Relaxed structures: In0.875Al0.125As0.5P0.5/InP on InP(001)

Each layer is strained to the substrate's lattice, and an alloy is one quasirandom cell.

A superlattice of the two layers (Al4As14In44P34), relaxed in r2SCAN:
96
Lattice="8.3226 0 0 0 8.3226 0 0 0 35.5804" pbc="T T T"
Al 4.186 4.184 0.733
In 8.314 4.191 0.75
In 0.034 8.29 0.714
In 4.143 8.309 0.695
P 6.137 4.18 2.101
As 2.194 4.272 2.217
As 6.242 8.318 2.215
As 2.096 8.209 2.316
In 2.095 2.103 3.707
In 6.22 2.16 3.653
In 6.186 6.176 3.694
Al 2.143 6.216 3.751
As 0.084 6.214 5.132
P 4.077 6.221 5.147
As 8.3 2.107 5.226
As 4.178 2.094 5.254
In 4.146 4.229 6.74
In 4.189 8.248 6.695
In 8.286 8.297 6.742
In 0.01 4.187 6.787
P 2.096 4.182 8.236
P 6.223 4.189 8.214
P 6.212 8.295 8.241
As 2.103 8.309 8.266
In 2.15 2.149 9.742
In 6.177 2.098 9.688
In 6.221 6.224 9.736
In 2.105 6.18 9.787
As 8.318 2.093 11.209
P 8.31 6.221 11.181
P 4.172 2.2 11.295
P 4.18 6.129 11.273
In 4.147 8.313 12.626
Al 4.201 4.182 12.665
In 8.293 4.22 12.733
In 0.029 8.255 12.678
P 6.119 4.186 14.081
As 2.205 4.277 14.151
As 6.231 8.31 14.17
As 2.108 8.205 14.258
In 2.097 2.109 15.636
In 6.214 2.152 15.608
Al 2.159 6.211 15.697
In 6.16 6.183 15.672
As 0.09 6.211 17.057
P 4.058 6.227 17.133
As 4.165 2.089 17.207
As 8.308 2.108 17.16
In 0.014 4.191 18.717
In 4.136 4.216 18.705
In 0.004 8.291 18.661
In 4.145 8.262 18.679
P 6.24 8.291 20.136
P 2.079 4.172 20.199
P 6.234 4.189 20.157
P 2.071 8.309 20.161
In 2.081 2.071 21.635
In 6.234 2.075 21.599
In 2.074 6.249 21.662
In 6.242 6.245 21.655
P 4.167 2.076 23.099
P 8.31 2.077 23.091
P 4.161 6.245 23.122
P 8.317 6.244 23.126
In 4.163 0.005 24.586
In 8.318 0.007 24.582
In 4.162 4.155 24.583
In 8.319 4.153 24.58
P 2.078 0.002 26.05
P 6.243 0.001 26.055
P 2.077 4.158 26.054
P 6.243 4.159 26.058
In 2.078 2.077 27.527
In 6.246 2.076 27.528
In 2.078 6.245 27.526
In 6.246 6.245 27.527
P 0.001 2.068 29.004
P 4.162 2.074 28.988
P 4.163 6.248 28.996
P 0 6.254 29.009
In 4.168 4.156 30.45
In 0.002 0.003 30.507
In 4.163 0.005 30.473
In 8.321 4.158 30.458
P 6.241 4.147 31.926
P 2.086 4.154 31.908
P 2.102 0.007 31.972
P 6.225 0.014 31.972
In 2.101 2.112 33.424
In 2.111 6.211 33.397
In 6.22 6.222 33.396
In 6.228 2.101 33.451
P 0.004 6.23 34.815
P 0.019 2.09 34.885
P 4.167 6.127 34.916
P 4.149 2.2 34.959
